Relaxed structures: R-3m PtCoO2(11-20) on Fm-3m TiN(100)

3 cells of PtCoO2(11-20) on 10 of TiN(100), with [2-201] along [01-3]; the film is strained by +4.5% and −1.3% in the plane and −1.0% along its normal. The learned potential PET-MAD placed the film on the substrate, for up to three pairs of terminations. DFT then relaxed up to 6 Å on each side of the interface, with the rest of the substrate held and the rest of the film rigid, and the same atoms of each slab alone.

The interface (27 Co, 60 N, 54 O, 27 Pt and 60 Ti atoms), relaxed in r2SCAN+rVV10:
228
Lattice="2.9929 5.9858 0 -11.9716 5.9858 0 0 0 38.4" pbc="T T F"
N -5.984 2.993 7.385
N -2.991 2.993 7.385
N 0.001 2.992 7.385
N -11.97 5.985 7.385
N -8.977 5.985 7.385
N -5.984 5.985 7.385
N -2.991 5.985 7.385
N 0.001 5.985 7.385
N -8.977 8.978 7.385
N -5.984 8.978 7.385
Ti -1.496 1.494 7.567
Ti -7.482 4.487 7.567
Ti -4.489 4.487 7.567
Ti -1.496 4.487 7.567
Ti 1.497 4.487 7.567
Ti -10.475 7.48 7.567
Ti -7.482 7.48 7.567
Ti -4.489 7.48 7.567
Ti -1.496 7.48 7.567
Ti -7.482 10.473 7.567
N -1.497 1.495 9.548
N -7.482 4.488 9.548
N -4.49 4.488 9.548
N -1.497 4.488 9.548
N 1.496 4.488 9.548
N -10.475 7.48 9.548
N -7.482 7.48 9.548
N -4.49 7.48 9.548
N -1.497 7.48 9.548
N -7.482 10.473 9.548
Ti -2.995 2.991 9.569
Ti -0.002 2.991 9.569
Ti -8.981 5.984 9.569
Ti -5.988 5.984 9.569
Ti -2.995 5.984 9.569
Ti -0.002 5.984 9.569
Ti 2.991 5.984 9.569
Ti -8.981 8.977 9.569
Ti -5.988 8.977 9.569
Ti -2.995 8.977 9.569
Ti -1.499 1.496 11.649
Ti -7.485 4.489 11.649
Ti -4.492 4.489 11.649
Ti -1.499 4.489 11.649
Ti 1.494 4.489 11.649
Ti -10.478 7.482 11.649
Ti -7.485 7.482 11.649
Ti -4.492 7.482 11.649
Ti -1.499 7.482 11.649
Ti -7.485 10.475 11.649
N -2.993 2.992 11.678
N 0 2.992 11.678
N -8.979 5.984 11.678
N -5.986 5.984 11.678
N -2.993 5.984 11.678
N 0 5.984 11.678
N 2.992 5.984 11.678
N -8.979 8.977 11.678
N -5.986 8.977 11.678
N -2.993 8.977 11.678
N -1.503 1.487 13.738
N 1.492 4.487 13.746
N -10.475 7.484 13.746
N -7.479 10.483 13.738
Ti -2.993 2.982 13.799
Ti 0.001 2.988 13.771
N -7.479 4.496 13.769
N -4.494 4.486 13.781
N -1.506 4.478 13.772
Ti -8.963 6.005 13.797
Ti -5.978 5.992 13.81
Ti -3.005 5.978 13.81
Ti -0.019 5.965 13.796
Ti 2.991 5.985 13.75
N -7.477 7.492 13.773
N -4.488 7.484 13.78
N -1.504 7.474 13.769
Ti -8.984 8.982 13.771
Ti -5.989 8.988 13.799
Ti -2.995 8.978 13.825
Ti -1.483 1.464 15.834
Ti 1.489 4.452 15.849
Ti -10.472 7.518 15.85
Ti -7.5 10.507 15.834
N -3.009 2.954 15.904
N -0.018 2.976 15.936
Ti -1.513 4.437 15.91
Ti -7.458 4.525 15.868
Ti -4.485 4.481 15.924
N -0.023 5.949 15.916
N -8.959 6.022 15.917
N -5.978 6.006 15.938
N -3.004 5.964 15.938
N 2.991 5.985 15.855
Ti -1.525 7.445 15.868
Ti -7.47 7.533 15.909
Ti -4.498 7.49 15.925
N -8.965 8.994 15.936
N -5.974 9.016 15.905
N -2.995 8.978 15.95
N -1.516 1.419 17.837
N -7.467 10.552 17.837
N 1.467 4.503 17.89
N -10.45 7.468 17.891
Ti -2.934 2.831 17.965
N -7.465 4.524 17.963
Ti -0.014 5.859 17.953
Ti 2.991 5.985 17.999
Ti -8.97 6.111 17.954
N -1.517 7.446 17.962
Ti -2.995 8.977 17.989
Ti -6.048 9.14 17.966
N -4.472 4.437 18.091
N -1.514 4.385 18.13
Ti -5.936 5.99 18.053
Ti -3.047 5.982 18.054
N -4.509 7.533 18.085
N -7.467 7.587 18.135
Ti 0.015 2.901 18.163
Ti -8.999 9.07 18.165
O -2.855 2.283 19.999
Co -3.003 4.141 19.974
Co -5.996 7.831 19.976
O -6.141 9.69 20
O -0.166 1.925 20.054
O -5.855 6.001 20.064
O -3.141 5.972 20.065
Co 2.985 5.988 20.112
O -8.827 10.05 20.053
Pt -7.527 4.887 20.164
Pt -1.469 7.087 20.163
Pt 1.489 2.995 20.299
Co -1.527 2.06 21.356
O -1.702 3.941 21.389
O -4.316 4.114 21.388
Pt -0.048 5.043 21.413
O -10.582 5.824 21.381
Co -4.499 5.987 21.398
O 1.585 6.15 21.381
Pt -8.949 6.931 21.414
O -4.682 7.859 21.387
O -7.296 8.033 21.392
Pt -3.002 8.979 21.396
Co -7.469 9.914 21.357
Co 2.983 5.987 22.749
O -0.218 1.899 22.786
O -2.81 2.127 22.784
Co -3.006 4.009 22.782
Pt -7.486 4.963 22.817
O -3.204 5.901 22.795
O -5.794 6.073 22.795
Pt -1.511 7.01 22.816
Co -5.991 7.965 22.782
O -6.187 9.847 22.785
O -8.779 10.076 22.786
Pt 1.487 2.994 22.881
Co -1.508 2 24.17
O -1.704 3.897 24.176
O -4.302 4.096 24.179
Pt -0.01 4.996 24.179
O -10.686 5.883 24.164
Co -4.499 5.987 24.182
O 1.689 6.092 24.164
Pt -8.987 6.978 24.179
O -4.695 7.878 24.179
O -7.293 8.077 24.177
Pt -3.002 8.98 24.184
Co -7.489 9.975 24.17
O -0.214 1.902 25.569
O -2.798 2.091 25.569
Pt 1.487 2.994 25.57
Co -3.002 3.992 25.569
Pt -7.492 4.989 25.57
O -3.207 5.892 25.569
Co 2.984 5.987 25.569
O -5.791 6.082 25.569
Pt -1.506 6.985 25.57
Co -5.995 7.982 25.569
O -6.2 9.883 25.569
O -8.784 10.072 25.569
O -4.295 4.096 26.95
Pt -0.01 4.989 26.932
O 1.691 6.092 26.95
Pt -8.989 6.984 26.932
O -7.288 8.087 26.95
Pt -3.003 8.979 26.932
Co -1.506 1.996 26.956
O -1.71 3.886 26.951
O -10.689 5.882 26.951
Co -4.499 5.987 26.956
O -4.703 7.877 26.951
Co -7.492 9.977 26.956
O -0.211 1.889 28.33
O -2.799 2.099 28.329
Pt 1.486 2.992 28.267
Co -3.003 3.989 28.333
Pt -7.492 4.987 28.267
O -3.204 5.879 28.33
Co 2.983 5.984 28.333
O -5.792 6.089 28.329
Pt -1.506 6.982 28.267
Co -5.996 7.979 28.333
O -6.197 9.87 28.33
O -8.785 10.08 28.329
O -1.673 3.867 29.734
O -4.331 4.107 29.73
O -10.652 5.862 29.734
O 1.655 6.102 29.73
O -4.666 7.857 29.734
O -7.324 8.097 29.73
Co -1.505 1.992 29.787
Pt -0.01 4.986 29.753
Co -4.498 5.982 29.787
Pt -8.989 6.982 29.753
Pt -3.003 8.977 29.753
Co -7.491 9.973 29.787
Pt 1.486 2.99 30.891
Pt -7.492 4.985 30.891
Pt -1.506 6.98 30.891
Co -3.004 3.985 31.01
Co 2.982 5.98 31.01
Co -5.997 7.976 31.01
O -0.115 1.842 31.063
O -2.897 2.135 31.06
O -3.108 5.833 31.063
O -5.89 6.126 31.06
O -6.1 9.823 31.063
O -8.883 10.116 31.06

The strained slab of R-3m PtCoO2(11-20) alone (27 Co, 54 O and 27 Pt atoms), relaxed in r2SCAN+rVV10:
108
Lattice="2.9929 5.9858 0 -11.9716 5.9858 0 0 0 24" pbc="T T F"
Co -0.012 0.006 6.53
O -0.137 1.857 6.472
O -2.879 2.145 6.472
Co -3.005 3.996 6.529
O -3.13 5.848 6.472
O -5.872 6.135 6.472
Co -5.998 7.987 6.53
O -6.123 9.838 6.472
O -8.865 10.126 6.472
Pt 1.485 2.998 6.653
Pt -7.494 4.993 6.653
Pt -1.508 6.989 6.653
Co -1.508 2.001 7.766
Pt -5.998 2.998 7.801
O -1.686 3.883 7.824
O -4.324 4.11 7.825
Pt -0.012 4.994 7.801
O -10.665 5.878 7.824
Co -4.501 5.992 7.766
O 1.662 6.105 7.825
Pt -8.99 6.989 7.801
O -4.679 7.873 7.824
O -7.316 8.1 7.825
Co -7.494 9.982 7.766
Co -0.012 0.007 9.224
O -0.208 1.897 9.232
O -2.809 2.107 9.232
Co -3.005 3.997 9.224
O -3.201 5.887 9.232
O -5.802 6.097 9.232
Co -5.998 7.987 9.224
O -6.194 9.878 9.232
O -8.795 10.088 9.232
Pt 1.485 2.999 9.294
Pt -7.494 4.994 9.294
Pt -1.508 6.989 9.294
Co -1.508 2.001 10.604
Pt -5.998 2.999 10.611
O -1.705 3.895 10.611
O -4.305 4.099 10.611
Pt -0.012 4.994 10.611
O -10.683 5.89 10.611
Co -4.501 5.992 10.604
O 1.681 6.094 10.611
Pt -8.991 6.99 10.612
O -4.698 7.885 10.611
O -7.298 8.089 10.611
Co -7.494 9.982 10.604
Co -0.012 0.007 12.004
O -0.217 1.907 12.004
O -2.801 2.096 12.003
Pt 1.484 2.999 12.005
Co -3.005 3.997 12.004
Pt -7.495 4.995 12.005
O -3.21 5.898 12.004
O -5.794 6.087 12.003
Pt -1.509 6.99 12.005
Co -5.998 7.988 12.004
O -6.203 9.888 12.004
O -8.787 10.077 12.003
Co -1.508 2.002 13.391
Pt -5.999 2.999 13.366
O -1.713 3.892 13.386
O -4.297 4.102 13.384
Pt -0.013 4.994 13.366
O -10.691 5.887 13.386
Co -4.501 5.992 13.391
O 1.688 6.097 13.384
Pt -8.991 6.989 13.366
O -4.705 7.882 13.386
O -7.29 8.092 13.384
Co -7.494 9.983 13.391
Pt 1.484 2.997 14.702
Pt -7.495 4.992 14.702
Pt -1.509 6.988 14.702
O -0.214 1.894 14.764
O -2.802 2.104 14.764
Co -3.005 3.994 14.768
O -3.207 5.885 14.764
Co 2.981 5.989 14.768
O -5.795 6.094 14.764
Co -5.998 7.985 14.768
O -6.2 9.875 14.764
O -8.788 10.085 14.764
Co -1.508 1.997 16.221
O -1.676 3.872 16.169
O -4.333 4.112 16.165
Pt -0.013 4.992 16.188
O -10.655 5.867 16.169
Co -4.501 5.987 16.221
O 1.652 6.107 16.165
Pt -8.991 6.987 16.188
O -4.669 7.863 16.169
O -7.326 8.102 16.165
Pt -3.006 8.982 16.188
Co -7.494 9.978 16.221
Pt 1.484 2.995 17.326
Pt -7.495 4.99 17.326
Pt -1.509 6.986 17.326
Co -3.007 3.99 17.445
Co 2.979 5.986 17.445
Co -6 7.981 17.445
O -0.117 1.847 17.497
O -2.899 2.141 17.495
O -3.11 5.838 17.497
O -5.892 6.131 17.495
O -6.103 9.828 17.497
O -8.885 10.122 17.495
